Relaxed point defects in GaAlTe2 (R3m)

Each is one defect in a periodic cell, named by the atoms that it adds and removes. Nearby atoms may have rearranged, and its site needn't be the most stable one. Unless it was free, the lattice is the bulk crystal's, which may come from another functional.

One Ga vacancy (Al12Ga11Te24, charge -1), loosely relaxed in r2SCAN+rVV10:
47
Lattice="-8.1487 2.3523 -8.56 -2.0372 -8.2331 -8.56 -10.1858 1.1762 8.56" pbc="T T T"
Al -10.181 -5.885 -16.024
Te -10.178 -3.739 -13.722
Te -10.197 -5.884 -9.761
Te -6.121 -5.877 -9.78
Te -12.223 -2.353 -9.779
Te -8.158 -2.373 -9.773
Ga -16.25 -4.696 -8.45
Ga -12.239 -4.705 -8.489
Ga -8.151 -4.715 -8.488
Ga -4.127 -4.66 -8.451
Ga -14.257 -1.168 -8.496
Ga -10.191 -1.215 -8.472
Ga -6.103 -1.241 -8.461
Al -16.266 -4.716 -5.983
Al -12.232 -4.703 -5.998
Al -8.132 -4.708 -6.002
Al -4.077 -4.67 -5.975
Al -14.261 -1.178 -6.001
Al -10.182 -1.195 -6.007
Al -6.073 -1.204 -5.986
Te -9.96 1.292 -5.207
Te -6.286 1.272 -5.159
Te -10.18 -5.888 -4.756
Te -14.242 -5.886 -4.694
Te -6.111 -5.878 -4.717
Te -12.222 -2.353 -4.729
Te -8.139 -2.366 -4.738
Te -16.286 -2.35 -4.738
Te -4.039 -2.338 -4.666
Te -14.247 1.168 -4.726
Te -8.151 -4.701 -1.189
Te -14.24 -1.165 -1.233
Te -10.198 -1.158 -1.219
Te -6.11 -1.173 -1.226
Te -12.23 2.326 -1.211
Te -12.236 -4.889 -0.804
Te -1.862 -1.073 -0.831
Te -16.467 2.436 -0.813
Ga -10.16 -3.48 0.106
Ga -12.229 -0.009 0.096
Ga -8.148 -0.004 0.071
Ga -4.113 0.023 0.091
Al -10.177 -3.495 2.575
Al -12.213 0.001 2.592
Al -8.142 -0.017 2.562
Al -4.077 0.01 2.559
Te -10.176 -1.165 3.864

One Ga vacancy (Al12Ga11Te24, charge -3), relaxed in r2SCAN+rVV10:
47
Lattice="-8.1487 2.3523 -8.56 -2.0372 -8.2331 -8.56 -10.1858 1.1762 8.56" pbc="T T T"
Al -9.956 -5.848 -16.417
Te -10.204 -3.562 -13.291
Te -10.184 -5.878 -9.75
Te -12.227 -2.333 -9.765
Te -6.084 -5.888 -9.726
Te -8.137 -2.34 -9.718
Ga -16.413 -4.779 -8.457
Ga -12.216 -4.676 -8.484
Ga -8.128 -4.705 -8.49
Ga -14.275 -1.205 -8.459
Ga -10.194 -1.142 -8.457
Ga -6.114 -1.076 -8.451
Ga -4.037 -4.711 -8.433
Al -16.477 -4.789 -5.96
Al -12.221 -4.681 -6.011
Al -8.111 -4.698 -6.016
Al -3.982 -4.731 -5.959
Al -14.28 -1.203 -5.988
Al -10.198 -1.102 -5.981
Al -6.104 -1.021 -5.953
Te -10.058 1.233 -4.901
Te -14.259 -5.858 -4.805
Te -10.169 -5.873 -4.78
Te -6.099 -5.896 -4.772
Te -16.328 -2.38 -4.777
Te -8.137 -2.349 -4.787
Te -4.088 -2.345 -4.787
Te -14.252 1.16 -4.76
Te -12.222 -2.348 -4.738
Te -6.078 1.134 -4.542
Te -16.287 2.32 -1.314
Te -12.248 -4.727 -1.164
Te -10.185 -1.178 -1.188
Te -6.114 -1.207 -1.169
Te -8.188 -4.732 -1.13
Te -14.284 -1.17 -1.149
Te -12.233 2.367 -1.146
Te -1.923 -1.114 -1.046
Ga -10.265 -3.543 0.112
Ga -12.226 -0.006 0.087
Ga -8.149 -0.005 0.082
Ga -4.045 -0.024 0.106
Al -10.3 -3.586 2.595
Al -4.001 -0.059 2.579
Al -12.228 0.001 2.565
Al -8.146 -0.016 2.561
Te -10.184 -1.176 3.798

One Ga vacancy (Al12Ga11Te24, charge -2, atomic moments summing to 0.5 μB), loosely relaxed in r2SCAN+rVV10:
47
Lattice="-8.1487 2.3523 -8.56 -2.0372 -8.2331 -8.56 -10.1858 1.1762 8.56" pbc="T T T"
Al -10.233 -5.849 -16.351
Te -10.179 -3.696 -13.62
Te -10.191 -5.874 -9.767
Te -6.116 -5.876 -9.769
Te -12.238 -2.36 -9.765
Te -8.138 -2.348 -9.741
Ga -12.229 -4.707 -8.48
Ga -8.144 -4.705 -8.49
Ga -14.271 -1.178 -8.477
Ga -10.202 -1.206 -8.458
Ga -16.281 -4.716 -8.407
Ga -4.111 -4.656 -8.448
Ga -6.091 -1.199 -8.417
Al -12.217 -4.705 -5.997
Al -8.106 -4.702 -6.009
Al -4.023 -4.681 -5.974
Al -14.267 -1.188 -5.99
Al -10.191 -1.155 -5.989
Al -16.316 -4.757 -5.932
Al -6.052 -1.149 -5.936
Te -10.009 1.262 -5.089
Te -6.151 1.188 -4.851
Te -10.156 -5.879 -4.766
Te -6.087 -5.891 -4.755
Te -8.137 -2.363 -4.755
Te -14.218 -5.889 -4.712
Te -16.299 -2.354 -4.747
Te -12.222 -2.359 -4.732
Te -4.033 -2.357 -4.67
Te -14.258 1.169 -4.741
Te -8.165 -4.72 -1.16
Te -14.257 -1.154 -1.217
Te -6.131 -1.187 -1.214
Te -10.207 -1.15 -1.214
Te -12.229 2.342 -1.185
Te -12.242 -4.776 -0.98
Te -1.961 -1.128 -0.99
Te -16.392 2.398 -0.954
Ga -10.185 -3.482 0.114
Ga -12.239 -0.003 0.101
Ga -8.161 0.004 0.065
Ga -4.116 0.009 0.093
Al -10.217 -3.516 2.585
Al -12.218 -0.006 2.594
Al -8.14 -0.008 2.551
Al -4.046 -0.031 2.564
Te -10.165 -1.161 3.841

One Al vacancy (Al11Ga12Te24, charge -1), loosely relaxed in r2SCAN+rVV10:
47
Lattice="-8.1487 2.3523 -8.56 -2.0372 -8.2331 -8.56 -10.1858 1.1762 8.56" pbc="T T T"
Ga -10.354 -5.773 -16.326
Te -10.155 -3.799 -13.819
Te -10.213 -5.875 -9.833
Te -6.136 -5.864 -9.841
Te -12.239 -2.362 -9.828
Te -8.151 -2.35 -9.794
Ga -12.237 -4.704 -8.53
Ga -8.168 -4.713 -8.549
Ga -4.131 -4.641 -8.541
Ga -14.266 -1.173 -8.536
Ga -10.21 -1.192 -8.541
Ga -16.274 -4.694 -8.418
Ga -6.123 -1.201 -8.44
Al -8.118 -4.727 -6.065
Al -4.028 -4.709 -6.061
Al -10.172 -1.179 -6.06
Al -12.21 -4.719 -6.042
Al -14.253 -1.196 -6.044
Al -6.05 -1.17 -5.955
Al -16.304 -4.766 -5.941
Te -9.937 1.284 -5.255
Te -10.158 -5.9 -4.803
Te -6.079 -5.903 -4.818
Te -12.205 -2.363 -4.786
Te -8.142 -2.391 -4.804
Te -16.288 -2.347 -4.793
Te -14.235 1.164 -4.8
Te -6.121 1.158 -4.846
Te -14.201 -5.903 -4.743
Te -4.013 -2.402 -4.731
Te -6.135 -1.19 -1.279
Te -14.279 -1.117 -1.258
Te -10.211 -1.141 -1.275
Te -8.156 -4.724 -1.215
Te -12.256 2.348 -1.222
Te -12.262 -4.771 -1.041
Te -1.969 -1.11 -1.045
Te -16.478 2.46 -0.825
Ga -10.189 -3.483 0.019
Ga -8.159 0.007 0.004
Ga -4.13 0.019 0.005
Ga -12.238 0.002 0.055
Al -10.184 -3.524 2.5
Al -8.129 -0.018 2.496
Al -4.044 -0.028 2.485
Al -12.207 -0.013 2.552
Te -10.152 -1.189 3.786

One Al vacancy (Al11Ga12Te24, charge -3), relaxed in r2SCAN+rVV10:
47
Lattice="-8.1487 2.3523 -8.56 -2.0372 -8.2331 -8.56 -10.1858 1.1762 8.56" pbc="T T T"
Ga -10.151 -5.889 -16.313
Te -10.19 -3.583 -13.4
Te -10.177 -5.874 -9.802
Te -6.093 -5.89 -9.783
Te -12.243 -2.355 -9.801
Te -8.141 -2.338 -9.78
Ga -16.351 -4.767 -8.501
Ga -12.22 -4.701 -8.532
Ga -8.127 -4.697 -8.543
Ga -14.281 -1.186 -8.517
Ga -10.203 -1.137 -8.526
Al -12.217 -4.709 -6.057
Al -8.112 -4.695 -6.072
Al -16.379 -4.778 -6.015
Al -3.977 -4.721 -6.034
Al -14.273 -1.192 -6.044
Al -10.198 -1.094 -6.047
Al -6.078 -1.081 -6.031
Te -10.119 1.21 -4.891
Te -14.239 -5.881 -4.809
Te -10.157 -5.87 -4.815
Te -6.087 -5.893 -4.844
Te -16.315 -2.37 -4.829
Te -12.217 -2.365 -4.814
Te -4.076 -2.356 -4.807
Te -8.139 -2.344 -4.849
Te -14.265 1.17 -4.815
Te -6.132 1.176 -4.787
Te -12.232 -4.733 -1.191
Te -8.177 -4.729 -1.188
Te -14.267 -1.177 -1.24
Te -10.193 -1.17 -1.229
Te -6.132 -1.191 -1.238
Te -2.005 -1.158 -1.176
Te -16.312 2.349 -1.23
Te -12.216 2.352 -1.223
Ga -14.214 -3.532 0.048
Ga -12.239 -0.005 0.035
Ga -8.157 0.002 0.029
Ga -4.053 -0.039 0.037
Ga -16.277 0.055 0.045
Ga -10.252 -3.539 0.057
Al -10.28 -3.561 2.539
Al -4.008 -0.061 2.514
Al -12.229 -0.007 2.522
Al -8.149 -0.002 2.506
Te -10.174 -1.168 3.758

One Al vacancy (Al11Ga12Te24, charge -2, atomic moments summing to 0.6 μB), loosely relaxed in r2SCAN+rVV10:
47
Lattice="-8.1487 2.3523 -8.56 -2.0372 -8.2331 -8.56 -10.1858 1.1762 8.56" pbc="T T T"
Ga -10.194 -5.863 -16.26
Te -10.188 -3.662 -13.586
Te -10.186 -5.877 -9.824
Te -6.105 -5.884 -9.804
Te -12.24 -2.361 -9.819
Te -8.149 -2.351 -9.79
Ga -16.294 -4.738 -8.488
Ga -12.224 -4.709 -8.54
Ga -8.142 -4.71 -8.547
Ga -4.074 -4.674 -8.511
Ga -14.266 -1.173 -8.529
Ga -10.21 -1.181 -8.522
Ga -6.09 -1.178 -8.505
Al -12.222 -4.715 -6.055
Al -8.12 -4.707 -6.069
Al -16.325 -4.766 -6.009
Al -4.018 -4.69 -6.03
Al -14.266 -1.189 -6.042
Al -10.2 -1.142 -6.042
Al -6.065 -1.139 -6.022
Te -10.057 1.239 -5.045
Te -6.194 1.208 -4.958
Te -14.228 -5.894 -4.775
Te -10.164 -5.882 -4.813
Te -6.095 -5.891 -4.823
Te -16.304 -2.366 -4.818
Te -12.224 -2.374 -4.792
Te -8.14 -2.362 -4.833
Te -4.053 -2.351 -4.751
Te -14.267 1.167 -4.794
Te -14.258 -1.168 -1.269
Te -10.195 -1.158 -1.253
Te -6.13 -1.182 -1.265
Te -8.162 -4.716 -1.201
Te -12.22 2.342 -1.246
Te -12.234 -4.776 -1.06
Te -1.962 -1.135 -1.06
Te -16.376 2.389 -1.055
Ga -12.238 -0.004 0.035
Ga -8.154 0.005 0.016
Ga -4.089 -0.015 0.034
Ga -10.206 -3.501 0.055
Al -10.237 -3.528 2.535
Al -12.225 -0.008 2.53
Al -8.146 -0.008 2.502
Al -4.042 -0.043 2.514
Te -10.173 -1.163 3.78

One Te vacancy (Al12Ga12Te23, charge +2), relaxed in r2SCAN+rVV10:
47
Lattice="-8.1487 2.3523 -8.56 -2.0372 -8.2331 -8.56 -10.1858 1.1762 8.56" pbc="T T T"
Al -10.186 -5.882 -14.63
Te -10.178 -3.555 -13.34
Te -6.11 -5.886 -9.845
Te -12.212 -2.362 -9.828
Te -8.161 -2.345 -9.837
Ga -16.342 -4.71 -8.536
Ga -14.289 -1.184 -8.527
Ga -10.189 -1.173 -8.499
Ga -8.165 2.345 -8.546
Ga -12.637 -4.494 -8.392
Ga -7.709 -4.451 -8.384
Al -16.299 -4.715 -6.05
Al -4.055 -4.719 -6.041
Al -14.246 -1.168 -6.035
Al -10.179 -1.174 -6.02
Al -6.103 -1.163 -6.047
Al -12.271 -4.686 -5.938
Al -8.085 -4.664 -5.933
Te -10.176 -5.872 -4.86
Te -16.286 -2.356 -4.819
Te -4.077 -2.365 -4.798
Te -14.234 1.166 -4.754
Te -10.172 1.18 -4.787
Te -6.116 1.186 -4.803
Te -14.287 -5.893 -4.74
Te -6.075 -5.885 -4.74
Te -12.218 -2.332 -4.749
Te -8.133 -2.313 -4.744
Te -12.228 -4.719 -1.281
Te -10.203 -1.176 -1.263
Te -6.116 -1.148 -1.272
Te -12.224 2.33 -1.282
Te -16.314 2.352 -1.278
Te -8.164 -4.71 -1.25
Te -14.243 -1.173 -1.245
Te -2.074 -1.187 -1.236
Ga -10.218 -3.577 0.04
Ga -14.217 -3.521 0.028
Ga -16.265 0.023 0.026
Ga -12.227 0.002 0.064
Ga -4.079 0.013 0.062
Ga -8.168 -0.458 0.169
Al -10.199 -3.54 2.523
Al -12.223 0 2.544
Al -4.065 0.01 2.541
Al -8.15 -0.042 2.618
Te -10.202 -1.199 3.808

One Te vacancy (Al12Ga12Te23, charge -2), loosely relaxed in r2SCAN+rVV10:
47
Lattice="-8.1487 2.3523 -8.56 -2.0372 -8.2331 -8.56 -10.1858 1.1762 8.56" pbc="T T T"
Al -10.191 -5.89 -14.607
Te -10.134 -3.526 -13.359
Te -6.051 -5.973 -9.749
Te -12.151 -2.58 -9.727
Te -8.192 -2.612 -9.686
Ga -14.189 -1.194 -8.577
Ga -8.309 -5.163 -8.532
Ga -12.166 -5.044 -8.462
Ga -4.072 -4.75 -8.482
Ga -16.337 -4.723 -8.488
Ga -10.172 -1.332 -8.464
Ga -6.173 -1.318 -8.472
Ga -8.158 2.309 -8.524
Al -8.145 -4.74 -6.051
Al -14.243 -1.161 -6.102
Al -16.302 -4.703 -6.013
Al -12.246 -4.673 -5.983
Al -4.079 -4.722 -6.004
Al -10.173 -1.217 -5.98
Al -6.116 -1.221 -5.988
Te -14.341 1.261 -4.985
Te -6.087 -5.936 -4.753
Te -16.293 -2.32 -4.816
Te -10.172 1.165 -4.758
Te -6.124 1.165 -4.77
Te -14.297 -5.895 -4.723
Te -8.132 -2.384 -4.721
Te -4.055 -2.379 -4.729
Te -12.258 -2.292 -4.711
Te -10.192 -5.79 -4.626
Te -12.204 -4.705 -1.195
Te -8.139 -4.721 -1.208
Te -1.983 -1.335 -1.216
Te -14.299 -1.233 -1.213
Te -6.124 -1.169 -1.192
Te -16.324 2.257 -1.175
Te -12.3 2.333 -1.197
Te -10.079 -0.982 -1.13
Ga -10.139 -3.395 -0.015
Ga -4.045 -0.133 -0.01
Ga -12.248 -0.037 0.021
Ga -8.262 1.484 0.04
Al -8.155 0.297 2.267
Al -10.164 -3.48 2.457
Al -12.255 0.013 2.503
Al -4.03 -0.013 2.466
Te -10.096 -1.083 3.618

One Te vacancy (Al12Ga12Te23, charge -4), loosely relaxed in r2SCAN+rVV10:
47
Lattice="-8.1487 2.3523 -8.56 -2.0372 -8.2331 -8.56 -10.1858 1.1762 8.56" pbc="T T T"
Al -10.198 -5.958 -14.614
Te -10.196 -3.601 -13.383
Te -10.19 -5.794 -9.932
Te -12.265 -2.251 -9.873
Te -8.161 -2.315 -9.882
Te -6.072 -5.938 -9.838
Ga -16.311 -4.701 -8.569
Ga -8.136 -4.683 -8.507
Ga -4.083 -4.744 -8.536
Ga -12.232 -4.64 -8.541
Ga -10.2 -1.205 -8.549
Ga -8.154 2.348 -8.538
Ga -14.24 -1.138 -8.436
Al -11.668 -5.077 -6.138
Al -8.704 -5.05 -6.082
Al -16.261 -4.775 -6.088
Al -4.13 -4.791 -6.051
Al -10.195 -1.294 -6.058
Al -6.166 -1.3 -6.113
Al -14.135 -1.262 -5.96
Te -14.182 -5.876 -4.939
Te -6.194 -5.891 -4.876
Te -8.171 -2.527 -4.909
Te -6.103 1.077 -4.869
Te -12.12 -2.616 -4.834
Te -16.29 -2.423 -4.836
Te -4.103 -2.399 -4.848
Te -14.247 1.077 -4.786
Te -10.164 1.071 -4.806
Te -14.254 -1.219 -1.271
Te -12.27 2.346 -1.301
Te -16.317 2.364 -1.299
Te -12.183 -4.695 -1.239
Te -8.136 -4.659 -1.217
Te -2.06 -1.174 -1.227
Te -10.034 -1.041 -0.959
Te -6.264 -1.036 -0.905
Ga -16.315 -0.013 -0.035
Ga -12.254 0.018 0.043
Ga -10.168 -3.492 0.089
Ga -4.057 0.009 0.129
Ga -8.169 0.562 0.624
Al -12.202 -0.028 2.517
Al -10.197 -3.506 2.553
Al -4.112 -0.063 2.608
Al -8.171 1.15 3.197
Te -10.127 -1.145 3.644

One Te vacancy (Al12Ga12Te23, charge -1, atomic moments summing to 0.5 μB), relaxed in r2SCAN+rVV10:
47
Lattice="-8.1487 2.3523 -8.56 -2.0372 -8.2331 -8.56 -10.1858 1.1762 8.56" pbc="T T T"
Al -10.188 -5.887 -14.635
Te -10.157 -3.536 -13.365
Te -6.107 -5.94 -9.756
Te -8.215 -2.6 -9.703
Te -12.173 -2.543 -9.703
Ga -8.159 2.338 -8.555
Ga -8.394 -5.146 -8.519
Ga -12.051 -5.05 -8.467
Ga -16.318 -4.7 -8.509
Ga -4.095 -4.71 -8.504
Ga -10.174 -1.26 -8.509
Ga -6.157 -1.309 -8.513
Al -14.257 -1.159 -6.077
Al -8.214 -4.786 -6.018
Al -16.299 -4.696 -6.035
Al -12.173 -4.743 -5.967
Al -4.077 -4.703 -6.025
Al -10.163 -1.181 -6.03
Al -6.104 -1.223 -6.03
Te -14.299 1.227 -4.89
Te -14.28 -5.89 -4.766
Te -6.101 -5.917 -4.795
Te -8.139 -2.395 -4.789
Te -16.29 -2.335 -4.797
Te -12.227 -2.33 -4.791
Te -10.157 1.171 -4.762
Te -6.119 1.158 -4.808
Te -4.069 -2.372 -4.73
Te -10.189 -5.836 -4.538
Te -2.012 -1.27 -1.266
Te -14.271 -1.208 -1.251
Te -12.208 -4.664 -1.209
Te -8.146 -4.688 -1.224
Te -6.195 -1.041 -1.159
Te -16.312 2.274 -1.199
Te -12.229 2.351 -1.184
Te -10.063 -0.947 -1.129
Ga -6.099 -3.484 0.007
Ga -10.137 -3.394 0.015
Ga -4.04 -0.078 0.005
Ga -12.252 -0.016 0.036
Ga -8.218 1.062 0.051
Al -8.148 0.223 2.434
Al -10.167 -3.498 2.491
Al -12.245 -0.008 2.521
Al -4.032 -0.026 2.483
Te -10.126 -1.128 3.699

One Te vacancy (Al12Ga12Te23, charge -3, atomic moments summing to 0.4 μB), loosely relaxed in r2SCAN+rVV10:
47
Lattice="-8.1487 2.3523 -8.56 -2.0372 -8.2331 -8.56 -10.1858 1.1762 8.56" pbc="T T T"
Ga -10.201 -5.879 -17.074
Al -10.21 -5.932 -14.592
Te -10.173 -3.55 -13.384
Te -10.196 -5.787 -9.937
Te -6.088 -5.924 -9.81
Te -12.263 -2.28 -9.83
Te -8.149 -2.343 -9.822
Ga -16.306 -4.694 -8.538
Ga -12.227 -4.662 -8.527
Ga -8.163 -4.718 -8.479
Ga -4.085 -4.711 -8.544
Ga -10.194 -1.196 -8.538
Ga -14.247 -1.144 -8.431
Al -11.924 -5.134 -6.087
Al -4.093 -4.754 -6.063
Al -16.302 -4.728 -6.059
Al -10.181 -1.311 -6.055
Al -6.161 -1.283 -6.089
Al -8.479 -5.139 -6.015
Al -14.158 -1.223 -5.951
Te -8.165 -2.573 -4.906
Te -14.273 -5.881 -4.847
Te -6.096 -5.924 -4.826
Te -12.132 -2.614 -4.845
Te -16.293 -2.381 -4.798
Te -4.099 -2.393 -4.823
Te -10.167 1.051 -4.794
Te -6.126 1.098 -4.84
Te -14.292 1.16 -4.832
Te -14.243 -1.185 -1.266
Te -16.315 2.379 -1.26
Te -12.263 2.352 -1.268
Te -12.182 -4.691 -1.212
Te -8.141 -4.666 -1.198
Te -2.049 -1.177 -1.227
Te -10.086 -1.072 -1.049
Te -6.22 -1.081 -1.017
Ga -16.301 -0.001 -0.011
Ga -10.164 -3.484 0.101
Ga -12.243 0.026 0.067
Ga -4.058 0.001 0.111
Ga -8.159 0.368 0.368
Al -12.205 -0.018 2.548
Al -10.162 -3.436 2.569
Al -4.088 -0.078 2.592
Al -8.195 1.134 2.819
Te -10.08 -1.057 3.67

One interstitial Ga atom (Al12Ga13Te24, charge +3), relaxed in r2SCAN+rVV10:
49
Lattice="-8.1487 2.3523 -8.56 -2.0372 -8.2331 -8.56 -10.1858 1.1762 8.56" pbc="T T T"
Al -10.13 -5.87 -14.45
Te -10.175 -3.507 -13.262
Te -10.165 -5.862 -9.812
Te -6.103 -5.915 -9.816
Te -12.216 -2.301 -9.796
Te -8.167 -2.336 -9.802
Ga -16.263 -4.736 -8.587
Ga -12.225 -4.69 -8.601
Ga -8.119 -4.698 -8.548
Ga -4.087 -4.728 -8.539
Ga -14.255 -1.167 -8.486
Ga -6.118 -1.197 -8.54
Ga -20.129 -4.575 -8.35
Ga -10.187 -1.451 -8.327
Al -16.364 -4.702 -6.08
Al -12.14 -4.656 -6.087
Al -4.077 -4.828 -6.035
Al -8.096 -4.691 -6.035
Al -14.261 -1.177 -5.995
Al -6.188 -1.147 -6.029
Al -10.188 -1.291 -5.861
Te -14.242 -5.965 -5.025
Te -3.998 -2.338 -5.017
Te -10.158 -5.875 -4.811
Te -16.328 -2.38 -4.805
Te -10.205 1.157 -4.807
Te -6.109 -5.84 -4.675
Te -12.284 -2.412 -4.679
Te -8.089 -2.4 -4.671
Te -14.347 1.141 -4.669
Te -6.062 1.143 -4.699
Ga -2.037 -1.177 -3.166
Te -10.134 -1.197 -1.369
Te -12.202 2.404 -1.357
Te -14.341 -1.245 -1.305
Te -6.088 -1.199 -1.26
Te -12.237 -4.731 -1.239
Te -8.138 -4.705 -1.199
Te -16.306 2.336 -1.224
Te -2.039 -1.175 -0.472
Ga -12.228 -0.01 -0.294
Ga -10.199 -3.5 -0.033
Ga -8.151 -0.007 -0.047
Ga -4.345 0.127 0.22
Al -12.208 -0.016 2.145
Al -10.214 -3.603 2.475
Al -8.069 0.036 2.466
Al -4.185 0.032 2.687
Te -10.234 -1.144 3.55

One interstitial Ga atom (Al12Ga13Te24, charge -1), loosely relaxed in r2SCAN+rVV10:
49
Lattice="-8.1487 2.3523 -8.56 -2.0372 -8.2331 -8.56 -10.1858 1.1762 8.56" pbc="T T T"
Al -10.14 -5.905 -14.59
Te -10.171 -3.533 -13.399
Te -12.201 -2.307 -9.803
Te -6.087 -5.862 -9.721
Te -10.148 -5.817 -9.742
Te -8.118 -2.387 -9.669
Ga -16.301 -4.718 -8.551
Ga -12.328 -4.746 -8.633
Ga -14.223 -1.153 -8.522
Ga -10.188 -1.11 -8.481
Ga -8.117 2.34 -8.513
Ga -9.571 -3.973 -7.762
Ga -6.61 -3.974 -7.767
Al -12.028 -4.605 -6.179
Al -16.256 -4.726 -6.071
Al -4.134 -4.657 -6.125
Al -10.123 -1.299 -6.02
Al -6.065 -1.297 -6.022
Al -14.235 -1.19 -6.048
Al -8.089 -4.706 -5.799
Te -14.159 -5.839 -4.891
Te -16.272 -2.375 -4.803
Te -12.213 -2.354 -4.768
Te -3.983 -2.357 -4.777
Te -10.113 1.123 -4.765
Te -6.048 1.149 -4.807
Te -14.23 1.157 -4.798
Te -5.993 -5.954 -4.685
Te -10.206 -5.934 -4.721
Te -8.091 -2.306 -4.605
Te -12.068 -4.761 -1.305
Te -8.077 -4.705 -1.251
Te -16.298 2.338 -1.251
Te -12.302 2.286 -1.317
Te -14.211 -1.204 -1.247
Te -10.136 -1.172 -1.23
Te -6.07 -1.134 -1.185
Te -2.019 -1.129 -1.246
Ga -14.101 -3.615 -0.033
Ga -10.111 -3.538 0.019
Ga -12.192 -0.016 0.026
Ga -8.129 0.064 0.049
Ga -16.201 0.015 0.082
Ga -4.024 0.039 0.09
Al -10.162 -3.563 2.494
Al -12.168 0.024 2.502
Al -8.119 -0.006 2.519
Al -3.993 -0.036 2.563
Te -10.149 -1.211 3.752

One interstitial Ga atom (Al12Ga13Te24, charge -3), loosely relaxed in r2SCAN+rVV10:
49
Lattice="-8.1487 2.3523 -8.56 -2.0372 -8.2331 -8.56 -10.1858 1.1762 8.56" pbc="T T T"
Al -10.152 -5.923 -14.556
Te -10.185 -3.553 -13.374
Te -10.185 -5.875 -9.77
Te -12.221 -2.297 -9.803
Te -8.211 -2.392 -9.656
Te -6.133 -5.801 -9.645
Ga -12.358 -4.769 -8.671
Ga -16.3 -4.686 -8.614
Ga -14.236 -1.141 -8.528
Ga -10.187 -1.088 -8.495
Ga -8.098 2.312 -8.477
Ga -9.553 -3.987 -7.873
Ga -6.502 -3.498 -7.809
Al -11.891 -4.575 -6.263
Al -16.263 -4.992 -6.166
Al -4.138 -4.672 -6.07
Al -14.305 -1.232 -6.057
Al -8.036 -4.704 -5.991
Al -6.165 -1.418 -6.016
Al -10.18 -1.325 -6.044
Te -14.092 -5.839 -4.934
Te -16.309 -2.491 -4.881
Te -10.165 -5.96 -4.766
Te -12.266 -2.379 -4.793
Te -14.295 1.12 -4.815
Te -10.154 1.104 -4.767
Te -6.1 1.107 -4.766
Te -6.04 -5.976 -4.718
Te -4.024 -2.408 -4.673
Te -8.215 -2.374 -4.603
Te -12.315 2.246 -1.367
Te -12.097 -4.79 -1.283
Te -8.081 -4.653 -1.286
Te -10.099 -1.25 -1.291
Te -14.296 -1.245 -1.175
Te -6.066 -1.123 -1.186
Te -2.037 -1.081 -1.222
Te -16.303 2.239 -1.146
Ga -14.126 -3.645 0.024
Ga -10.129 -3.57 0.024
Ga -12.169 -0.074 -0.039
Ga -8.162 0.02 0.043
Ga -4.047 0.087 0.096
Ga -14.956 0.712 0.739
Al -12.441 0.11 2.398
Al -10.175 -3.584 2.503
Al -8.207 -0.045 2.515
Al -4.039 -0.065 2.564
Te -10.271 -1.215 3.675

One interstitial Ga atom (Al12Ga13Te24, charge -2, atomic moments summing to 0.5 μB), loosely relaxed in r2SCAN+rVV10:
49
Lattice="-8.1487 2.3523 -8.56 -2.0372 -8.2331 -8.56 -10.1858 1.1762 8.56" pbc="T T T"
Al -10.141 -5.953 -14.555
Te -10.146 -3.593 -13.341
Te -10.175 -5.881 -9.786
Te -12.24 -2.307 -9.792
Te -6.098 -5.753 -9.65
Te -8.234 -2.371 -9.723
Ga -12.315 -4.757 -8.65
Ga -16.31 -4.726 -8.613
Ga -14.253 -1.147 -8.521
Ga -10.198 -1.102 -8.499
Ga -8.102 2.296 -8.474
Ga -9.574 -3.96 -7.908
Ga -6.649 -3.538 -7.838
Al -12.028 -4.652 -6.201
Al -16.287 -4.89 -6.137
Al -14.282 -1.229 -6.052
Al -8.094 -4.651 -5.952
Al -4.055 -4.708 -6.026
Al -6.073 -1.484 -6.038
Al -10.186 -1.292 -6.041
Te -14.168 -5.883 -4.896
Te -10.179 -5.946 -4.765
Te -16.293 -2.467 -4.842
Te -12.252 -2.399 -4.794
Te -14.273 1.122 -4.798
Te -10.168 1.122 -4.766
Te -6.078 1.061 -4.8
Te -6.052 -5.928 -4.734
Te -3.973 -2.425 -4.668
Te -8.183 -2.324 -4.619
Te -12.282 2.282 -1.354
Te -8.104 -4.676 -1.262
Te -14.208 -1.253 -1.283
Te -12.133 -4.787 -1.242
Te -10.105 -1.234 -1.248
Te -6.065 -1.12 -1.176
Te -2.055 -1.079 -1.201
Te -16.315 2.285 -1.243
Ga -10.146 -3.577 0.031
Ga -12.182 -0.053 -0.04
Ga -8.145 0.031 0.048
Ga -14.125 -3.572 0.056
Ga -4.057 0.117 0.108
Ga -15.09 0.624 0.545
Al -12.318 0.02 2.432
Al -10.165 -3.592 2.508
Al -8.162 -0.036 2.516
Al -4.046 -0.032 2.572
Te -10.21 -1.223 3.706

One interstitial Al atom (Al13Ga12Te24, charge +1), relaxed in r2SCAN+rVV10:
49
Lattice="-8.1487 2.3523 -8.56 -2.0372 -8.2331 -8.56 -10.1858 1.1762 8.56" pbc="T T T"
Ga -10.167 -5.876 -17.043
Al -10.145 -5.867 -14.561
Te -10.139 -3.512 -13.327
Te -10.258 -5.917 -9.857
Te -12.178 -2.328 -9.806
Te -6.073 -5.84 -9.714
Te -8.093 -2.328 -9.711
Ga -8.323 -4.798 -8.512
Ga -12.244 -4.676 -8.533
Ga -16.254 -4.638 -8.505
Ga -14.192 -1.131 -8.513
Ga -10.19 -1.14 -8.477
Al -6.068 -3.525 -7.74
Al -12.201 -4.67 -6.052
Al -16.26 -4.675 -6.025
Al -8.059 -4.653 -6.001
Al -4.063 -4.661 -5.981
Al -14.224 -1.152 -6.034
Al -6.059 -1.206 -5.976
Al -10.175 -1.149 -6.002
Te -14.218 -5.846 -4.765
Te -10.148 -5.848 -4.834
Te -16.25 -2.331 -4.767
Te -12.204 -2.337 -4.762
Te -14.239 1.19 -4.767
Te -6.06 1.192 -4.763
Te -6.07 -5.898 -4.739
Te -8.138 -2.313 -4.736
Te -3.991 -2.318 -4.72
Te -10.147 1.191 -4.745
Te -12.083 -4.757 -1.296
Te -16.267 2.474 -1.279
Te -8.066 -4.657 -1.237
Te -14.232 -1.167 -1.156
Te -10.188 -1.185 -1.243
Te -2.006 -1.155 -1.222
Te -6.074 -1.138 -1.237
Te -12.234 2.354 -1.231
Ga -8.148 -0.02 0.032
Ga -14.008 -3.615 0.06
Ga -10.106 -3.52 0.051
Ga -12.155 0.037 0.091
Ga -4.048 -0.012 0.086
Ga -16.246 0.244 0.069
Al -10.14 -3.516 2.534
Al -8.118 0.015 2.515
Al -12.157 0.034 2.562
Al -4.041 -0.007 2.559
Te -10.133 -1.167 3.799
